Relaxed structures from a DFT study of Al at the Σ5 (210)[001] symmetric tilt grain boundary in bcc Mo

They can include metastable forms and reference structures, such as a clean host or a free molecule. Learned potentials proposed many of the starting structures, and made any amorphous part.

A periodic cell (AlMo145), relaxed in r2SCAN with the first 21 atoms held:
146
Lattice="12.6031 0 0 0 7.0453 0 0 0 26.1918" pbc="T T T"
Mo 9.452 1.679 0
Mo 4.401 1.765 0.131
Mo 6.965 1.769 0.29
Mo 2.405 4.184 1.033
Mo 5.536 4.225 1.046
Mo 8.645 4.182 1.039
Mo 11.814 4.15 1.012
Mo 0.781 6.439 1.406
Mo 10.29 6.401 1.434
Mo 7.126 6.347 1.508
Mo 3.927 6.376 1.476
Mo 11.779 6.347 24.684
Mo 2.375 6.376 24.716
Mo 5.52 6.439 24.786
Mo 8.614 6.401 24.758
Mo 0.765 4.225 25.146
Mo 3.897 4.184 25.158
Mo 7.091 4.15 25.18
Mo 10.26 4.182 25.152
Mo 11.94 1.769 25.902
Mo 1.901 1.765 26.061
Mo 11.818 1.414 2.278
Mo 2.429 1.401 2.368
Mo 5.533 1.381 2.483
Mo 8.663 1.386 2.453
Mo 0.813 3.515 3.027
Mo 10.243 3.518 3.044
Mo 3.977 3.526 3.07
Mo 7.097 3.519 3.09
Mo 5.531 5.646 3.744
Mo 8.683 5.644 3.727
Mo 2.38 5.652 3.701
Mo 11.836 5.656 3.666
Mo 0.802 0.677 4.404
Mo 3.949 0.682 4.449
Mo 10.266 0.677 4.426
Mo 7.107 0.684 4.47
Mo 2.377 2.814 5.138
Mo 11.83 2.813 5.112
Mo 5.529 2.823 5.198
Mo 8.68 2.818 5.176
Mo 0.804 4.914 5.814
Mo 3.954 4.926 5.85
Mo 10.257 4.919 5.829
Mo 7.106 4.928 5.864
Mo 2.376 7.022 6.539
Mo 11.831 7.023 6.515
Mo 5.529 7.029 6.587
Mo 8.681 7.027 6.57
Mo 0.801 2.076 7.236
Mo 3.95 2.086 7.269
Mo 7.102 2.095 7.287
Mo 10.255 2.083 7.253
Mo 2.382 4.181 7.922
Mo 11.827 4.18 7.902
Mo 5.531 4.196 7.987
Mo 8.68 4.193 7.965
Mo 0.799 6.318 8.627
Mo 10.241 6.331 8.649
Mo 3.962 6.332 8.673
Mo 7.103 6.336 8.698
Mo 2.37 1.338 9.384
Mo 11.828 1.344 9.367
Mo 5.527 1.361 9.434
Mo 8.676 1.366 9.412
Mo 0.793 3.466 10.008
Mo 3.935 3.487 10.043
Mo 10.269 3.486 10.025
Mo 7.106 3.51 10.061
Mo 2.359 5.61 10.647
Mo 11.834 5.62 10.612
Mo 5.507 5.612 10.811
Mo 8.73 5.623 10.752
Mo 0.794 0.623 11.674
Mo 3.98 0.639 11.677
Mo 7.083 0.614 11.691
Mo 10.21 0.658 11.651
Mo 2.346 2.803 12.048
Mo 11.839 2.782 12.045
Mo 5.502 2.892 12.079
Mo 8.7 2.886 12.069
Al 0.737 5.003 12.615
Mo 10.817 5.332 13.016
Mo 3.206 5.381 13.102
Mo 8.314 5.302 13.273
Mo 5.696 5.3 13.36
Mo 7.075 2.849 14.139
Mo 0.788 2.895 14.136
Mo 3.959 2.915 14.135
Mo 10.2 2.91 14.134
Mo 2.346 0.696 14.591
Mo 5.485 0.72 14.596
Mo 8.665 0.704 14.574
Mo 11.801 0.681 14.566
Mo 0.77 5.691 15.273
Mo 3.945 5.694 15.537
Mo 10.188 5.684 15.488
Mo 7.075 5.692 15.583
Mo 2.358 3.579 16.133
Mo 11.793 3.574 16.123
Mo 8.629 3.549 16.168
Mo 5.513 3.553 16.181
Mo 0.77 1.413 16.764
Mo 3.919 1.43 16.817
Mo 7.072 1.424 16.843
Mo 10.228 1.42 16.799
Mo 2.332 6.389 17.51
Mo 11.813 6.384 17.491
Mo 5.499 6.382 17.564
Mo 8.651 6.381 17.55
Mo 10.223 4.247 18.237
Mo 0.773 4.262 18.187
Mo 3.925 4.248 18.261
Mo 7.073 4.237 18.298
Mo 2.347 2.143 18.914
Mo 8.646 2.132 18.945
Mo 11.798 2.139 18.904
Mo 5.496 2.133 18.958
Mo 0.774 0.028 19.603
Mo 10.224 0.026 19.63
Mo 3.92 0.029 19.653
Mo 7.07 0.023 19.684
Mo 2.347 4.967 20.34
Mo 11.802 4.965 20.324
Mo 5.496 4.958 20.381
Mo 8.65 4.959 20.368
Mo 0.77 2.86 20.989
Mo 3.919 2.853 21.05
Mo 10.221 2.853 21.02
Mo 7.07 2.849 21.082
Mo 2.35 0.716 21.741
Mo 11.798 0.713 21.724
Mo 5.497 0.711 21.789
Mo 8.636 0.708 21.77
Mo 0.772 5.67 22.447
Mo 3.921 5.678 22.491
Mo 7.069 5.68 22.53
Mo 10.222 5.671 22.468
Mo 2.327 3.549 23.119
Mo 8.664 3.54 23.147
Mo 11.814 3.541 23.099
Mo 5.489 3.538 23.161
Mo 0.767 1.397 23.706
Mo 10.242 1.405 23.738
Mo 3.869 1.416 23.819
Mo 7.08 1.428 23.916

A periodic cell (AlMo145), relaxed in r2SCAN with the first 21 atoms held:
146
Lattice="12.6031 0 0 0 7.0453 0 0 0 26.1918" pbc="T T T"
Mo 9.452 1.679 0
Mo 4.401 1.765 0.131
Mo 6.965 1.769 0.29
Mo 2.405 4.184 1.033
Mo 5.536 4.225 1.046
Mo 8.645 4.182 1.039
Mo 11.814 4.15 1.012
Mo 0.781 6.439 1.406
Mo 10.29 6.401 1.434
Mo 7.126 6.347 1.508
Mo 3.927 6.376 1.476
Mo 11.779 6.347 24.684
Mo 2.375 6.376 24.716
Mo 5.52 6.439 24.786
Mo 8.614 6.401 24.758
Mo 0.765 4.225 25.146
Mo 3.897 4.184 25.158
Mo 7.091 4.15 25.18
Mo 10.26 4.182 25.152
Mo 11.94 1.769 25.902
Mo 1.901 1.765 26.061
Mo 11.819 1.413 2.277
Mo 2.425 1.402 2.372
Mo 5.528 1.379 2.483
Mo 8.661 1.385 2.451
Mo 0.812 3.519 3.032
Mo 10.242 3.515 3.04
Mo 3.973 3.527 3.072
Mo 7.092 3.518 3.088
Mo 5.525 5.645 3.745
Mo 8.68 5.641 3.722
Mo 2.376 5.655 3.706
Mo 11.834 5.655 3.667
Mo 0.8 0.681 4.409
Mo 10.264 0.673 4.422
Mo 3.943 0.685 4.455
Mo 7.101 0.681 4.465
Mo 2.373 2.819 5.149
Mo 11.828 2.811 5.111
Mo 5.52 2.822 5.198
Mo 8.675 2.813 5.166
Mo 0.801 4.919 5.821
Mo 10.254 4.913 5.822
Mo 3.945 4.928 5.854
Mo 7.097 4.926 5.861
Mo 11.829 7.022 6.516
Mo 2.371 7.028 6.554
Mo 5.513 7.029 6.587
Mo 8.676 7.021 6.554
Mo 0.796 2.083 7.245
Mo 10.251 2.074 7.244
Mo 3.939 2.096 7.28
Mo 7.092 2.086 7.277
Mo 8.668 4.181 7.934
Mo 11.829 4.179 7.901
Mo 2.369 4.193 7.955
Mo 5.517 4.195 7.986
Mo 0.805 6.329 8.644
Mo 10.246 6.317 8.633
Mo 3.941 6.334 8.693
Mo 7.08 6.335 8.677
Mo 8.67 1.339 9.393
Mo 11.818 1.343 9.367
Mo 2.365 1.364 9.403
Mo 5.511 1.361 9.435
Mo 0.769 3.484 10.019
Mo 7.101 3.489 10.05
Mo 10.244 3.465 10.013
Mo 3.931 3.508 10.056
Mo 11.81 5.617 10.612
Mo 8.683 5.612 10.652
Mo 2.313 5.622 10.75
Mo 5.539 5.614 10.808
Mo 0.823 0.659 11.645
Mo 3.948 0.612 11.685
Mo 7.054 0.641 11.685
Mo 10.235 0.621 11.68
Mo 11.799 2.784 12.046
Mo 8.689 2.801 12.053
Mo 2.331 2.887 12.063
Mo 5.528 2.892 12.08
Al 10.297 5.003 12.62
Mo 0.213 5.347 13.015
Mo 7.82 5.366 13.102
Mo 2.711 5.302 13.271
Mo 5.329 5.299 13.356
Mo 3.946 2.848 14.136
Mo 0.819 2.914 14.128
Mo 7.06 2.909 14.139
Mo 10.234 2.89 14.14
Mo 2.351 0.704 14.567
Mo 5.532 0.716 14.593
Mo 8.67 0.695 14.596
Mo 11.819 0.679 14.566
Mo 10.243 5.686 15.279
Mo 0.827 5.684 15.486
Mo 7.073 5.691 15.537
Mo 3.943 5.691 15.58
Mo 8.652 3.575 16.14
Mo 11.82 3.572 16.125
Mo 2.381 3.549 16.161
Mo 5.498 3.551 16.181
Mo 0.779 1.421 16.791
Mo 3.938 1.423 16.836
Mo 7.093 1.424 16.823
Mo 10.236 1.408 16.771
Mo 2.359 6.381 17.542
Mo 8.678 6.384 17.518
Mo 11.798 6.385 17.492
Mo 5.515 6.38 17.563
Mo 0.785 4.246 18.229
Mo 10.236 4.259 18.194
Mo 3.941 4.237 18.289
Mo 7.089 4.245 18.27
Mo 2.359 2.132 18.936
Mo 8.657 2.139 18.924
Mo 11.805 2.138 18.904
Mo 5.513 2.131 18.958
Mo 0.776 0.026 19.62
Mo 10.226 0.024 19.612
Mo 3.938 0.022 19.667
Mo 7.09 0.027 19.67
Mo 11.802 4.965 20.324
Mo 2.355 4.962 20.356
Mo 5.514 4.957 20.381
Mo 8.659 4.96 20.353
Mo 0.774 2.854 21.003
Mo 10.226 2.857 21.006
Mo 3.931 2.849 21.06
Mo 7.081 2.851 21.072
Mo 11.8 0.713 21.724
Mo 2.359 0.71 21.752
Mo 5.507 0.71 21.789
Mo 8.646 0.712 21.759
Mo 0.775 5.668 22.452
Mo 3.932 5.674 22.5
Mo 7.079 5.683 22.521
Mo 10.225 5.672 22.463
Mo 2.33 3.543 23.125
Mo 8.669 3.544 23.139
Mo 11.813 3.541 23.099
Mo 5.497 3.538 23.161
Mo 0.769 1.395 23.709
Mo 10.243 1.406 23.735
Mo 3.875 1.414 23.823
Mo 7.089 1.429 23.914

A periodic cell (AlMo145), relaxed in r2SCAN with the first 21 atoms held:
146
Lattice="12.6031 0 0 0 7.0453 0 0 0 26.1918" pbc="T T T"
Mo 9.452 1.679 0
Mo 4.401 1.765 0.131
Mo 6.965 1.769 0.29
Mo 2.405 4.184 1.033
Mo 5.536 4.225 1.046
Mo 8.645 4.182 1.039
Mo 11.814 4.15 1.012
Mo 0.781 6.439 1.406
Mo 10.29 6.401 1.434
Mo 7.126 6.347 1.508
Mo 3.927 6.376 1.476
Mo 11.779 6.347 24.684
Mo 2.375 6.376 24.716
Mo 5.52 6.439 24.786
Mo 8.614 6.401 24.758
Mo 0.765 4.225 25.146
Mo 3.897 4.184 25.158
Mo 7.091 4.15 25.18
Mo 10.26 4.182 25.152
Mo 11.94 1.769 25.902
Mo 1.901 1.765 26.061
Mo 11.812 1.42 2.283
Mo 2.423 1.41 2.372
Mo 5.531 1.385 2.483
Mo 8.66 1.397 2.461
Mo 0.808 3.524 3.028
Mo 10.239 3.533 3.046
Mo 3.973 3.532 3.066
Mo 7.094 3.53 3.088
Mo 2.372 5.662 3.694
Mo 8.68 5.657 3.729
Mo 11.83 5.668 3.681
Mo 5.526 5.656 3.751
Mo 0.794 0.693 4.405
Mo 3.941 0.694 4.444
Mo 10.259 0.693 4.426
Mo 7.103 0.696 4.464
Mo 2.369 2.838 5.149
Mo 11.826 2.828 5.124
Mo 5.521 2.833 5.193
Mo 8.675 2.838 5.186
Mo 0.792 4.933 5.808
Mo 3.946 4.938 5.836
Mo 10.249 4.936 5.834
Mo 7.102 4.941 5.864
Mo 2.364 0.003 6.524
Mo 11.818 0.004 6.526
Mo 5.523 0.007 6.577
Mo 8.677 7.045 6.579
Mo 0.79 2.107 7.229
Mo 3.939 2.108 7.254
Mo 7.095 2.109 7.289
Mo 10.248 2.106 7.266
Mo 11.812 4.212 7.916
Mo 2.365 4.225 7.968
Mo 5.528 4.215 7.962
Mo 8.671 4.221 7.983
Mo 0.762 6.36 8.597
Mo 3.967 6.362 8.624
Mo 7.104 6.347 8.694
Mo 10.231 6.346 8.669
Mo 2.363 1.337 9.405
Mo 5.517 1.401 9.407
Mo 8.665 1.382 9.425
Mo 11.814 1.401 9.369
Mo 0.786 3.505 9.995
Mo 3.928 3.504 10.017
Mo 10.254 3.516 10.05
Mo 7.082 3.523 10.072
Al 2.358 5.685 10.584
Mo 11.864 5.654 10.649
Mo 5.439 5.649 10.709
Mo 8.687 5.628 10.816
Mo 0.751 0.708 11.625
Mo 7.11 0.617 11.683
Mo 10.202 0.64 11.657
Mo 3.987 0.695 11.658
Mo 2.346 2.869 12.046
Mo 5.47 2.88 12.069
Mo 8.671 2.888 12.082
Mo 11.844 2.858 12.054
Mo 0.945 5.285 12.811
Mo 3.527 5.315 12.925
Mo 11.065 5.355 13.111
Mo 5.999 5.341 13.219
Mo 8.552 5.275 13.374
Mo 7.092 2.841 14.136
Mo 0.768 2.92 14.105
Mo 3.952 2.916 14.123
Mo 10.21 2.86 14.131
Mo 2.341 0.641 14.51
Mo 11.843 0.657 14.523
Mo 5.475 0.685 14.565
Mo 8.667 0.698 14.589
Mo 0.769 5.644 15.366
Mo 3.973 5.654 15.45
Mo 10.214 5.658 15.542
Mo 7.085 5.666 15.577
Mo 2.36 3.533 16.13
Mo 11.79 3.525 16.139
Mo 5.523 3.521 16.168
Mo 8.645 3.524 16.179
Mo 0.78 1.388 16.757
Mo 3.927 1.393 16.793
Mo 7.078 1.399 16.835
Mo 10.229 1.396 16.811
Mo 2.354 6.364 17.508
Mo 5.497 6.36 17.547
Mo 11.815 6.363 17.511
Mo 8.653 6.358 17.556
Mo 0.781 4.228 18.202
Mo 3.93 4.226 18.239
Mo 7.077 4.218 18.291
Mo 10.229 4.22 18.257
Mo 2.353 2.122 18.912
Mo 5.497 2.114 18.945
Mo 8.647 2.11 18.95
Mo 11.804 2.116 18.914
Mo 0.782 0.008 19.603
Mo 3.925 0.008 19.639
Mo 10.226 0.006 19.642
Mo 7.068 0.007 19.68
Mo 2.354 4.95 20.338
Mo 11.806 4.948 20.333
Mo 5.499 4.941 20.374
Mo 8.65 4.942 20.37
Mo 0.776 2.842 20.992
Mo 3.922 2.839 21.04
Mo 10.224 2.837 21.028
Mo 7.069 2.836 21.081
Mo 2.355 0.703 21.738
Mo 11.801 0.699 21.727
Mo 5.497 0.699 21.782
Mo 8.637 0.695 21.772
Mo 0.777 5.66 22.447
Mo 3.924 5.669 22.485
Mo 7.069 5.673 22.527
Mo 10.224 5.659 22.473
Mo 2.331 3.541 23.118
Mo 11.815 3.53 23.103
Mo 5.491 3.531 23.16
Mo 8.664 3.53 23.151
Mo 0.771 1.39 23.708
Mo 10.242 1.398 23.741
Mo 3.872 1.41 23.818
Mo 7.078 1.424 23.917

A periodic cell (AlMo145), relaxed in r2SCAN with the first 21 atoms held:
146
Lattice="12.6031 0 0 0 7.0453 0 0 0 26.1918" pbc="T T T"
Mo 9.452 1.679 0
Mo 4.401 1.765 0.131
Mo 6.965 1.769 0.29
Mo 2.405 4.184 1.033
Mo 5.536 4.225 1.046
Mo 8.645 4.182 1.039
Mo 11.814 4.15 1.012
Mo 0.781 6.439 1.406
Mo 10.29 6.401 1.434
Mo 7.126 6.347 1.508
Mo 3.927 6.376 1.476
Mo 11.779 6.347 24.684
Mo 2.375 6.376 24.716
Mo 5.52 6.439 24.786
Mo 8.614 6.401 24.758
Mo 0.765 4.225 25.146
Mo 3.897 4.184 25.158
Mo 7.091 4.15 25.18
Mo 10.26 4.182 25.152
Mo 11.94 1.769 25.902
Mo 1.901 1.765 26.061
Mo 11.822 1.417 2.276
Mo 2.433 1.408 2.376
Mo 5.535 1.383 2.485
Mo 8.662 1.394 2.46
Mo 0.815 3.524 3.026
Mo 10.243 3.525 3.041
Mo 3.98 3.533 3.07
Mo 7.096 3.527 3.092
Mo 2.385 5.659 3.7
Mo 8.683 5.651 3.727
Mo 11.838 5.667 3.669
Mo 5.534 5.656 3.759
Mo 0.805 0.692 4.405
Mo 3.951 0.694 4.446
Mo 10.268 0.688 4.426
Mo 7.11 0.694 4.466
Mo 2.384 2.833 5.145
Mo 11.833 2.828 5.112
Mo 5.531 2.835 5.193
Mo 8.681 2.834 5.182
Mo 0.809 4.934 5.816
Mo 3.958 4.941 5.842
Mo 10.257 4.932 5.83
Mo 7.109 4.941 5.859
Mo 11.833 0.005 6.514
Mo 2.38 7.044 6.529
Mo 5.533 0.011 6.625
Mo 8.687 7.043 6.561
Mo 0.802 2.099 7.233
Mo 3.945 2.12 7.259
Mo 7.119 2.121 7.272
Mo 10.261 2.098 7.253
Mo 2.381 4.222 7.922
Mo 11.833 4.215 7.901
Mo 5.532 4.186 7.994
Mo 8.684 4.225 7.962
Mo 0.804 6.352 8.631
Mo 3.951 6.335 8.659
Mo 7.123 6.333 8.678
Mo 10.252 6.352 8.656
Mo 2.42 1.395 9.37
Mo 8.638 1.388 9.4
Mo 11.83 1.391 9.356
Al 5.538 1.369 9.488
Mo 0.794 3.519 10.002
Mo 10.276 3.514 10.026
Mo 3.933 3.538 10.063
Mo 7.123 3.543 10.082
Mo 2.355 5.655 10.637
Mo 11.836 5.657 10.617
Mo 8.735 5.642 10.74
Mo 5.522 5.679 10.781
Mo 0.83 0.707 11.595
Mo 10.226 0.677 11.642
Mo 3.975 0.639 11.742
Mo 7.104 0.587 11.744
Mo 5.507 2.878 12.035
Mo 11.839 2.826 12.05
Mo 2.337 2.879 12.055
Mo 8.714 2.883 12.063
Mo 0.686 5.294 12.801
Mo 10.731 5.292 12.979
Mo 3.188 5.378 13.085
Mo 5.673 5.264 13.344
Mo 8.239 5.292 13.253
Mo 7.071 2.821 14.129
Mo 0.793 2.912 14.103
Mo 3.969 2.87 14.119
Mo 10.197 2.87 14.129
Mo 11.823 0.62 14.501
Mo 2.315 0.654 14.523
Mo 5.473 0.693 14.581
Mo 8.674 0.678 14.563
Mo 0.783 5.633 15.368
Mo 10.175 5.645 15.473
Mo 3.945 5.651 15.539
Mo 7.065 5.657 15.574
Mo 2.364 3.522 16.131
Mo 11.789 3.526 16.125
Mo 5.509 3.514 16.175
Mo 8.623 3.512 16.162
Mo 0.766 1.385 16.754
Mo 3.918 1.391 16.809
Mo 7.07 1.39 16.831
Mo 10.221 1.387 16.797
Mo 2.337 6.359 17.516
Mo 8.649 6.353 17.542
Mo 11.8 6.357 17.498
Mo 5.495 6.351 17.556
Mo 0.77 4.22 18.202
Mo 10.222 4.218 18.233
Mo 3.921 4.215 18.262
Mo 7.071 4.21 18.29
Mo 2.344 2.115 18.916
Mo 8.644 2.107 18.941
Mo 11.795 2.114 18.905
Mo 5.494 2.105 18.953
Mo 0.77 0.004 19.602
Mo 10.219 0.001 19.63
Mo 3.918 0.004 19.653
Mo 7.069 0.001 19.679
Mo 2.346 4.945 20.343
Mo 11.798 4.944 20.326
Mo 5.496 4.937 20.377
Mo 8.647 4.938 20.365
Mo 0.768 2.838 20.993
Mo 3.917 2.834 21.049
Mo 10.219 2.835 21.019
Mo 7.067 2.831 21.081
Mo 2.35 0.699 21.741
Mo 11.797 0.697 21.721
Mo 5.496 0.695 21.786
Mo 8.636 0.694 21.767
Mo 0.771 5.657 22.446
Mo 3.921 5.664 22.491
Mo 7.069 5.669 22.528
Mo 10.221 5.658 22.468
Mo 2.327 3.537 23.121
Mo 8.663 3.53 23.148
Mo 11.812 3.53 23.099
Mo 5.489 3.527 23.163
Mo 0.767 1.387 23.709
Mo 10.239 1.396 23.739
Mo 3.869 1.408 23.819
Mo 7.078 1.422 23.917

A periodic cell (AlMo145), relaxed in r2SCAN with the first 21 atoms held:
146
Lattice="12.6031 0 0 0 7.0453 0 0 0 26.1918" pbc="T T T"
Mo 9.452 1.679 0
Mo 4.401 1.765 0.131
Mo 6.965 1.769 0.29
Mo 2.405 4.184 1.033
Mo 5.536 4.225 1.046
Mo 8.645 4.182 1.039
Mo 11.814 4.15 1.012
Mo 0.781 6.439 1.406
Mo 10.29 6.401 1.434
Mo 7.126 6.347 1.508
Mo 3.927 6.376 1.476
Mo 11.779 6.347 24.684
Mo 2.375 6.376 24.716
Mo 5.52 6.439 24.786
Mo 8.614 6.401 24.758
Mo 0.765 4.225 25.146
Mo 3.897 4.184 25.158
Mo 7.091 4.15 25.18
Mo 10.26 4.182 25.152
Mo 11.94 1.769 25.902
Mo 1.901 1.765 26.061
Mo 11.823 1.417 2.28
Mo 2.429 1.411 2.379
Mo 5.531 1.386 2.484
Mo 8.665 1.395 2.454
Mo 0.816 3.53 3.033
Mo 10.246 3.524 3.041
Mo 3.975 3.537 3.07
Mo 7.096 3.525 3.085
Mo 2.38 5.666 3.707
Mo 8.688 5.652 3.716
Mo 11.839 5.667 3.68
Mo 5.53 5.655 3.751
Mo 0.805 0.694 4.409
Mo 3.946 0.696 4.447
Mo 10.271 0.689 4.423
Mo 7.108 0.691 4.459
Mo 11.834 2.826 5.122
Mo 2.377 2.838 5.159
Mo 5.528 2.831 5.195
Mo 8.684 2.837 5.176
Mo 0.807 4.933 5.826
Mo 7.104 4.937 5.848
Mo 10.265 4.932 5.815
Mo 3.948 4.94 5.853
Mo 8.688 0 6.541
Mo 11.842 0.002 6.525
Mo 5.519 0.004 6.578
Mo 2.375 7.044 6.561
Mo 10.26 2.106 7.235
Mo 0.803 2.104 7.258
Mo 3.949 2.109 7.283
Mo 7.104 2.105 7.261
Mo 11.844 4.209 7.914
Mo 2.379 4.219 7.97
Mo 5.52 4.213 7.963
Mo 8.683 4.225 7.98
Mo 7.075 6.362 8.631
Mo 10.283 6.359 8.603
Mo 0.815 6.343 8.663
Mo 3.941 6.344 8.687
Mo 8.68 1.336 9.414
Mo 2.377 1.378 9.414
Mo 5.521 1.398 9.408
Mo 11.834 1.397 9.369
Mo 0.785 3.513 10.042
Mo 7.108 3.5 10.023
Mo 10.252 3.507 9.998
Mo 3.954 3.52 10.07
Mo 11.783 5.65 10.642
Al 8.676 5.683 10.59
Mo 5.6 5.648 10.717
Mo 2.353 5.626 10.808
Mo 10.287 0.709 11.628
Mo 0.833 0.645 11.651
Mo 3.925 0.613 11.681
Mo 7.046 0.688 11.669
Mo 8.69 2.865 12.049
Mo 2.358 2.885 12.075
Mo 5.561 2.873 12.07
Mo 11.792 2.862 12.055
Mo 10.102 5.291 12.804
Mo 7.523 5.303 12.942
Mo 12.586 5.377 13.102
Mo 5.049 5.326 13.226
Mo 2.487 5.273 13.365
Mo 3.929 2.834 14.136
Mo 0.81 2.867 14.126
Mo 7.067 2.901 14.129
Mo 10.248 2.927 14.106
Mo 8.675 0.639 14.516
Mo 11.77 0.658 14.52
Mo 2.339 0.696 14.58
Mo 5.536 0.681 14.566
Mo 10.24 5.642 15.367
Mo 7.041 5.649 15.458
Mo 0.797 5.657 15.537
Mo 3.929 5.663 15.573
Mo 8.647 3.528 16.138
Mo 11.818 3.524 16.139
Mo 2.364 3.522 16.171
Mo 5.485 3.518 16.169
Mo 0.774 1.396 16.801
Mo 3.93 1.395 16.829
Mo 7.08 1.387 16.802
Mo 10.223 1.385 16.761
Mo 2.353 6.357 17.546
Mo 5.512 6.356 17.547
Mo 8.652 6.359 17.517
Mo 11.792 6.364 17.511
Mo 0.776 4.22 18.248
Mo 7.08 4.223 18.249
Mo 10.224 4.226 18.209
Mo 3.933 4.215 18.282
Mo 2.354 2.109 18.939
Mo 5.508 2.111 18.947
Mo 8.647 2.118 18.922
Mo 11.796 2.116 18.912
Mo 0.77 0.007 19.631
Mo 10.215 0.006 19.611
Mo 3.938 0.004 19.663
Mo 7.08 0.006 19.658
Mo 11.795 4.947 20.332
Mo 2.353 4.944 20.357
Mo 5.509 4.939 20.375
Mo 8.649 4.943 20.351
Mo 0.768 2.84 21.009
Mo 10.218 2.84 21.009
Mo 3.928 2.834 21.059
Mo 7.076 2.838 21.064
Mo 11.794 0.698 21.727
Mo 2.357 0.697 21.753
Mo 5.505 0.698 21.783
Mo 8.64 0.699 21.756
Mo 0.773 5.658 22.457
Mo 3.93 5.666 22.497
Mo 7.074 5.674 22.518
Mo 10.219 5.661 22.461
Mo 2.33 3.535 23.129
Mo 8.664 3.534 23.139
Mo 11.811 3.53 23.102
Mo 5.494 3.53 23.16
Mo 0.767 1.39 23.712
Mo 10.238 1.398 23.737
Mo 3.874 1.408 23.824
Mo 7.085 1.424 23.912

A periodic cell (AlMo145), relaxed in r2SCAN with the first 21 atoms held:
146
Lattice="12.6031 0 0 0 7.0453 0 0 0 26.1918" pbc="T T T"
Mo 9.452 1.679 0
Mo 4.401 1.765 0.131
Mo 6.965 1.769 0.29
Mo 2.405 4.184 1.033
Mo 5.536 4.225 1.046
Mo 8.645 4.182 1.039
Mo 11.814 4.15 1.012
Mo 0.781 6.439 1.406
Mo 10.29 6.401 1.434
Mo 7.126 6.347 1.508
Mo 3.927 6.376 1.476
Mo 11.779 6.347 24.684
Mo 2.375 6.376 24.716
Mo 5.52 6.439 24.786
Mo 8.614 6.401 24.758
Mo 0.765 4.225 25.146
Mo 3.897 4.184 25.158
Mo 7.091 4.15 25.18
Mo 10.26 4.182 25.152
Mo 11.94 1.769 25.902
Mo 1.901 1.765 26.061
Mo 11.819 1.424 2.29
Mo 2.424 1.409 2.372
Mo 5.531 1.391 2.484
Mo 8.666 1.394 2.453
Mo 0.809 3.533 3.035
Mo 10.246 3.531 3.047
Mo 3.972 3.534 3.066
Mo 7.096 3.526 3.083
Mo 2.373 5.666 3.714
Mo 5.529 5.654 3.731
Mo 8.687 5.656 3.732
Mo 11.836 5.67 3.678
Mo 0.798 0.698 4.412
Mo 3.942 0.694 4.441
Mo 10.27 0.692 4.427
Mo 7.107 0.694 4.457
Mo 2.372 2.83 5.15
Mo 11.831 2.839 5.139
Mo 5.525 2.844 5.193
Mo 8.683 2.829 5.173
Mo 0.796 4.936 5.829
Mo 3.943 4.94 5.835
Mo 7.109 4.94 5.843
Mo 10.263 4.936 5.835
Mo 2.361 0.005 6.55
Mo 5.522 0.005 6.55
Mo 11.833 0.002 6.546
Mo 8.694 0.004 6.562
Mo 0.797 2.109 7.263
Mo 3.942 2.109 7.251
Mo 7.103 2.109 7.255
Mo 10.258 2.108 7.268
Mo 2.362 4.215 7.937
Mo 8.694 4.213 7.941
Mo 5.526 4.229 7.987
Mo 11.831 4.22 7.963
Mo 3.918 6.365 8.62
Mo 7.128 6.365 8.621
Mo 0.785 6.345 8.669
Mo 10.268 6.347 8.671
Mo 5.521 1.341 9.419
Mo 2.365 1.4 9.388
Mo 8.681 1.402 9.391
Mo 11.828 1.379 9.41
Mo 3.948 3.505 10.015
Mo 7.093 3.51 10.013
Mo 0.802 3.518 10.053
Mo 10.238 3.519 10.051
Al 5.516 5.689 10.589
Mo 2.433 5.651 10.683
Mo 8.622 5.651 10.664
Mo 11.82 5.628 10.816
Mo 7.139 0.707 11.645
Mo 0.762 0.626 11.669
Mo 10.281 0.639 11.663
Mo 3.891 0.698 11.657
Mo 5.524 2.868 12.05
Mo 2.403 2.876 12.061
Mo 8.632 2.879 12.064
Mo 11.813 2.892 12.075
Mo 6.863 5.303 12.847
Mo 4.269 5.298 12.894
Mo 9.339 5.389 13.14
Mo 1.796 5.352 13.176
Mo 11.856 5.276 13.374
Mo 0.769 2.851 14.13
Mo 3.915 2.913 14.121
Mo 7.096 2.932 14.116
Mo 10.252 2.866 14.129
Mo 5.511 0.642 14.518
Mo 2.389 0.679 14.542
Mo 8.615 0.676 14.54
Mo 11.795 0.704 14.58
Mo 3.896 5.651 15.426
Mo 7.103 5.65 15.4
Mo 0.771 5.667 15.557
Mo 10.239 5.664 15.553
Mo 5.5 3.532 16.143
Mo 2.334 3.524 16.153
Mo 8.666 3.525 16.156
Mo 11.806 3.528 16.169
Mo 0.776 1.401 16.81
Mo 3.933 1.391 16.789
Mo 7.072 1.391 16.784
Mo 10.222 1.399 16.812
Mo 2.363 6.364 17.525
Mo 5.503 6.363 17.524
Mo 8.637 6.365 17.53
Mo 11.802 6.362 17.542
Mo 3.933 4.228 18.233
Mo 7.074 4.228 18.237
Mo 0.779 4.221 18.259
Mo 10.222 4.223 18.261
Mo 2.359 2.116 18.926
Mo 5.501 2.122 18.93
Mo 8.639 2.118 18.931
Mo 11.798 2.112 18.933
Mo 0.784 0.009 19.637
Mo 3.938 0.009 19.636
Mo 7.066 0.01 19.648
Mo 10.207 0.009 19.643
Mo 2.36 4.949 20.35
Mo 11.798 4.949 20.345
Mo 5.503 4.945 20.36
Mo 8.64 4.946 20.36
Mo 0.774 2.842 21.015
Mo 3.928 2.841 21.039
Mo 10.214 2.841 21.028
Mo 7.068 2.841 21.058
Mo 2.359 0.701 21.747
Mo 11.795 0.699 21.738
Mo 5.501 0.704 21.771
Mo 8.631 0.7 21.762
Mo 0.776 5.66 22.46
Mo 3.928 5.67 22.485
Mo 7.067 5.677 22.514
Mo 10.216 5.662 22.473
Mo 2.332 3.538 23.124
Mo 8.661 3.534 23.143
Mo 11.812 3.531 23.11
Mo 5.492 3.537 23.151
Mo 0.769 1.39 23.713
Mo 10.237 1.401 23.74
Mo 3.876 1.41 23.819
Mo 7.079 1.426 23.913
